Crystal record: NaGaHfTe4 (Cm)

This crystal was derived from NaCrHfTe4 (Cm; itself a constructed crystal) by replacing Cr by Ga.

Method
Our DFT code relaxed the cell in r2SCAN, with our DFT code's soft PAW datasets, plane waves to 500 eV, Gaussian smearing of 0.1 eV. That geometry also served for the hybrid HSE06 (our DFT code). A copy was also relaxed with PBEsol (our DFT code) and the machine-learned potential SevenNet-0.

Computing times, on virtual CPUs of a shared AMD EPYC server
Method | k-points | One run
r2SCAN (our DFT code) | 9×5×9 | 5.6 min on 1 CPU
r2SCAN (VASP) | 9×5×9 | not given
PBEsol (our DFT code) | 9×5×9 | 3.5 min on 1 CPU
OFR2 (VASP) | 9×5×9 | not given
LAK (VASP) | 9×5×9 | not given
HISS (our DFT code) | 5×3×5 | 2.7 min on 2 CPUs
HSE06 (our DFT code) | 9×5×9 | 6 min on 16 CPUs
SevenNet-0 | n/a | under 1 s on 1 CPU
One run is the wall time to compute the 7-atom cell from scratch, at fixed geometry with those k-points, plus any analysis of its bands, orbitals and charges, which differs between methods.

An atom moved by 0.8 Å as the cell relaxed, so its bonds may not be those that it was built with. The cell's proportions changed by 39% as it relaxed. A machine-learned potential finds that this structure, once disturbed, distorts and gains at least 45 meV per atom. Spin-orbit coupling is left out of the properties listed below, though the crystal holds Te. The density of states is a broadened average over interpolated bands, and can be 20% or more from the value at the Fermi level itself.

Structure
The crystal is monoclinic (Cm). Its primitive cell in POSCAR format:
NaGaHfTe4
1.0
0 4.0233 0
0.0038 0 7.3684
7.6436 -2.0116 1.0802
Na Ga Te Hf
1 1 4 1
Direct
0.9937 0.9185 0.9873
0.2287 0.1977 0.4575
0.1358 0.534 0.2717
0.3735 0.7286 0.7471
0.6496 0.0022 0.2991
0.8437 0.2628 0.6875
0.758 0.6427 0.516

Stability
At 0 K, SevenNet-0 finds no imaginary vibration in a supercell of 14 atoms.

Properties
Property | Method and value
Band gap (eV) | r2SCAN gives 0.10, HSE06 gives 0.32, PBEsol gives 0.00
Formation energy (eV/atom) | r2SCAN gives −0.738, PBEsol gives −0.572, SevenNet-0 gives −0.677
Volume per atom (Å³) | r2SCAN gives 32.37, PBEsol gives 31.40, SevenNet-0 gives 32.08
Bulk modulus (GPa) | SevenNet-0 gives 22
Density of states at E_F (states/eV per atom) | PBEsol gives 0.19